Relaxed structures: I-43m Ca4Al6O13(100) on Fd-3m Si(100)

1 cell of Ca4Al6O13(100) on 5 of Si(100), with [001] along [01-3]; the film is strained by −2.2% and −2.2% in the plane and +2.5% along its normal. The learned potential PET-MAD placed the film on the substrate, for up to three pairs of terminations. DFT then relaxed up to 6 Å on each side of the interface, with the rest of the substrate held and the rest of the film rigid, and the same atoms of each slab alone.

The interface (30 Al, 20 Ca, 10 H, 65 O and 85 Si atoms), relaxed in r2SCAN+rVV10:
210
Lattice="3.8403 7.6806 0 -7.6806 3.8403 0 0 0 60.48" pbc="T T F"
H -1.918 1.659 6.531
H -5.758 5.5 6.531
H -1.918 5.5 6.531
H 1.923 5.5 6.531
H -1.918 9.34 6.531
H -5.766 3.691 7.681
H -1.926 3.691 7.681
H -5.766 7.531 7.681
H -1.926 7.531 7.681
H 1.915 7.531 7.681
Si -1.92 2.223 7.905
Si -5.761 6.063 7.905
Si -1.92 6.063 7.905
Si 1.92 6.063 7.905
Si -1.92 9.904 7.905
Si -0.001 1.895 9.196
Si -3.842 5.736 9.196
Si -0.001 5.736 9.196
Si -3.842 9.576 9.196
Si -0.001 9.576 9.196
Si -3.84 3.818 10.552
Si 0 3.818 10.552
Si -3.84 7.658 10.552
Si 0 7.658 10.552
Si -3.84 11.498 10.552
Si -5.761 3.842 11.908
Si -1.921 3.842 11.908
Si 1.92 3.842 11.908
Si -1.921 7.683 11.908
Si 1.92 7.683 11.908
Si -1.92 1.92 13.263
Si -5.76 5.76 13.263
Si -1.92 5.76 13.263
Si 1.92 5.76 13.263
Si -1.92 9.601 13.263
Si -3.84 1.92 14.621
Si 0 1.92 14.621
Si -3.84 5.76 14.621
Si 0 5.76 14.621
Si -3.84 9.601 14.621
Si 0 0 15.979
Si -3.84 3.84 15.979
Si 0 3.84 15.979
Si -3.84 7.681 15.979
Si 0 7.681 15.979
Si -5.76 3.84 17.336
Si -1.92 3.84 17.336
Si 1.92 3.84 17.336
Si -1.92 7.681 17.336
Si 1.92 7.681 17.336
Si -1.92 1.92 18.694
Si -5.76 5.76 18.694
Si -1.92 5.76 18.694
Si 1.92 5.76 18.694
Si -1.92 9.601 18.694
Si -3.84 1.92 20.052
Si 0 1.92 20.052
Si -3.84 5.76 20.052
Si 0 5.76 20.052
Si -3.84 9.601 20.052
Si 0 0 21.41
Si -3.84 3.84 21.41
Si 0 3.84 21.41
Si -3.84 7.681 21.41
Si 0 7.681 21.41
Si -5.76 3.84 22.767
Si -1.92 3.84 22.767
Si 1.92 3.84 22.767
Si -1.92 7.681 22.767
Si 1.92 7.681 22.767
Si -1.92 1.92 24.125
Si -5.76 5.76 24.125
Si -1.92 5.76 24.125
Si 1.92 5.76 24.125
Si -1.92 9.601 24.125
Si -3.841 9.697 25.428
Si -0.016 5.719 25.491
Si -3.817 5.778 25.469
Si 0.007 9.54 25.484
Si -0.018 1.924 25.555
Si -3.749 7.792 26.707
Si -3.826 3.808 26.768
Si -0.061 7.594 26.87
Si 3.809 7.674 26.928
Si -0.14 3.864 26.952
Si -5.675 7.805 27.982
Si -5.692 3.707 28.143
Si -1.971 7.712 28.247
Si 1.856 7.634 28.308
Si -2.123 3.864 28.42
Si -5.213 5.79 29.051
Si 1.342 5.653 29.418
Si -2.839 5.91 29.53
Si -2.734 1.808 29.641
Si -1.391 9.567 29.573
O -5.878 5.979 30.573
Ca -0.093 3.384 30.937
O -2.172 1.761 31.262
Al -4.464 6.059 31.633
O -4.089 4.483 32.301
Ca -0.758 9.94 32.376
O -1.042 4.776 32.542
O 0.143 2.034 32.791
O -4.925 7.15 32.905
Al -1.501 1.517 32.974
Al -2.617 4.295 33.142
O -2.58 2.667 33.772
Al 1.37 2.752 33.802
O -2.13 9.591 33.893
Al -0.497 5.255 34.125
O 2.421 7.911 34.153
O -2.465 5.289 34.659
O -0.051 6.786 34.697
Ca -6.965 3.54 34.784
O 0.428 3.94 34.785
O -5.679 5.418 34.944
Ca -2.205 7.747 34.873
Al 1.403 7.386 35.485
Al -4.072 5.411 35.615
Ca -1.944 3.003 36.201
O -4.076 6.982 36.404
O 2.338 6.228 36.497
O 1.008 8.67 36.616
O -3.85 4.091 36.689
Ca 1.552 4.107 36.686
O -1.643 7.734 37.019
O -2.76 10.973 37.018
Al -5.092 3.623 37.833
O -0.283 3.594 37.832
Al -3.152 7.406 37.834
Al -0.254 8.404 37.83
Al -4.151 10.303 37.828
O -4.423 2.232 38.644
O -3.825 8.795 38.644
O -5.367 4.829 39.067
O -2.88 6.199 39.069
O 0.205 7.301 39.104
O 3.067 7.569 39.098
Ca 0.263 1.856 39.257
Ca -0.83 5.332 39.257
Al -4.123 5.513 40.083
Al 1.638 7.434 40.082
Ca -4.303 2.218 40.908
Ca -3.941 8.805 40.909
O -2.334 1.184 41.063
O -3.437 4.268 41.095
O 1.772 6.003 41.063
O -4.809 6.756 41.097
O 0.277 1.973 41.522
O -0.84 5.212 41.52
Al -1.232 1.645 42.337
Al -2.231 4.543 42.33
Al 0.668 5.543 42.335
Al -6.014 6.484 42.332
O -2.203 9.355 42.335
O -1.904 3.035 43.146
O 1.338 4.153 43.146
O -5.556 5.381 43.606
O -2.693 5.649 43.6
O 0.394 6.75 43.569
O 2.881 8.12 43.571
Ca -6.591 3.412 43.759
Ca -1.657 7.616 43.759
Al -4.122 5.514 44.584
Al 1.637 7.433 44.585
Ca -2.02 3.044 45.411
Ca 1.457 4.138 45.411
O -3.989 4.083 45.565
O 2.324 6.188 45.597
O -4.254 6.945 45.566
O 0.952 8.677 45.6
O -1.643 7.734 46.024
O -2.76 10.973 46.023
Al -5.092 3.623 46.837
O -0.283 3.594 46.837
Al -3.152 7.406 46.839
Al -0.254 8.404 46.834
Al -4.151 10.303 46.833
O -4.423 2.232 47.648
O -3.825 8.795 47.649
O 3.04 7.637 48.025
O -5.325 4.809 48.107
O -2.88 6.263 48.129
O 0.188 7.217 48.054
Ca 0.305 1.854 48.298
Ca -0.898 5.295 48.378
Al 1.63 7.409 49.007
Al -4.09 5.499 49.133
Ca -4.284 2.325 49.889
Ca -3.854 8.663 49.88
O 1.833 5.958 49.971
O 1.468 8.789 50.04
O -3.2 4.316 50.062
O -4.812 6.638 50.222
O 0.246 2.05 50.579
O -0.775 5.373 50.797
O -2.345 9.777 50.974
Al 0.866 5.369 51.235
Al -1.251 1.525 51.313
Al -2.177 4.567 51.485
Al -6.017 6.449 51.483
O -1.97 2.933 52.09
O 1.557 4.201 52.217
O 2.546 8.046 52.647
O -5.794 5.226 52.718
Ca -3.019 10.863 52.68
O -2.893 5.355 52.861
Al -4.329 4.62 53.338
Ca -2.749 1.803 53.723
O -4.588 3.039 53.922

The strained slab of I-43m Ca4Al6O13(100) alone (30 Al, 20 Ca and 65 O atoms), relaxed in r2SCAN+rVV10:
115
Lattice="3.8403 7.6806 0 -7.6806 3.8403 0 0 0 38.4" pbc="T T F"
O -5.797 3.69 7.595
Ca -0.231 0.376 7.896
Al -4.708 4.822 8.246
O -4.93 6.425 8.71
O -3.35 3.993 8.849
O 1.601 8.53 8.907
Ca -0.476 9.594 8.857
O -0.885 5.418 9.308
O 0.246 1.807 9.437
Al -2.21 4.546 10.056
Al -6.039 6.531 10.05
Al -1.317 1.57 10.229
Al 0.431 5.599 10.328
O -1.794 9.511 10.531
O 1.442 4.299 10.734
O -1.778 3.085 10.961
O -2.772 5.614 11.328
O -5.629 5.59 11.492
O 2.854 8.075 11.482
O 0.325 6.762 11.558
Ca -6.523 3.496 11.652
Ca -1.802 7.649 11.657
Al -4.136 5.547 12.394
Al 1.634 7.422 12.528
Ca -2.028 3.08 13.242
Ca 1.474 4.082 13.162
O -4.012 4.122 13.391
O -4.193 6.99 13.372
O 2.298 6.136 13.498
O 1.015 8.708 13.519
O -6.586 3.301 13.883
O -1.629 7.743 13.885
Al -5.078 3.631 14.698
O -0.269 3.603 14.698
Al -3.138 7.414 14.7
Al -0.239 8.413 14.695
Al -4.137 10.312 14.694
O -4.409 2.241 15.509
O -3.81 8.804 15.509
O -5.352 4.838 15.932
O -2.865 6.208 15.934
O 0.219 7.31 15.969
O 3.081 7.577 15.963
Ca 0.278 1.865 16.123
Ca -0.816 5.34 16.122
Al -4.109 5.522 16.948
Al 1.652 7.442 16.947
Ca -4.289 2.226 17.774
Ca -3.926 8.813 17.775
O -2.319 1.193 17.929
O 1.786 6.012 17.929
O -3.423 4.277 17.96
O -4.794 6.765 17.963
O 0.291 1.982 18.387
O -0.826 5.221 18.386
Al -1.218 1.654 19.202
Al -2.217 4.552 19.196
Al 0.682 5.551 19.2
Al -6 6.493 19.198
O -2.189 9.364 19.2
O -1.89 3.043 20.012
O 1.352 4.161 20.012
O 0.408 6.758 20.435
O 2.895 8.128 20.436
O -5.542 5.39 20.471
O -2.679 5.657 20.465
Ca -6.576 3.42 20.625
Ca -1.643 7.625 20.625
Al -4.108 5.522 21.449
Al 1.651 7.442 21.45
Ca -2.006 3.053 22.277
Ca 1.472 4.146 22.276
O -3.974 4.092 22.431
O -4.24 6.953 22.431
O 2.338 6.197 22.463
O 0.966 8.685 22.465
O -6.586 3.301 22.888
O -1.629 7.743 22.889
Al -5.078 3.631 23.703
O -0.269 3.603 23.702
Al -3.138 7.414 23.704
Al -0.239 8.413 23.7
Al -4.137 10.312 23.698
O -4.409 2.241 24.514
O -3.81 8.804 24.514
O 0.203 7.226 24.919
O 3.054 7.646 24.891
O -5.31 4.818 24.972
O -2.866 6.272 24.994
Ca 0.319 1.863 25.164
Ca -0.883 5.303 25.243
Al 1.644 7.417 25.872
Al -4.075 5.508 25.999
Ca -3.84 8.672 26.745
Ca -4.27 2.334 26.754
O 1.848 5.967 26.837
O -3.186 4.325 26.927
O 1.482 8.798 26.905
O -4.798 6.647 27.088
O 0.26 2.058 27.444
O -0.761 5.382 27.663
O -2.33 9.785 27.839
Al 0.881 5.378 28.1
Al -1.237 1.534 28.178
Al -6.003 6.458 28.348
Al -2.163 4.576 28.351
O -1.956 2.942 28.956
O 1.571 4.21 29.082
O 2.56 8.054 29.513
Ca -3.004 10.872 29.545
O -5.78 5.235 29.583
O -2.879 5.363 29.727
Al -4.315 4.629 30.204
Ca -2.735 1.812 30.589
O -4.573 3.048 30.787
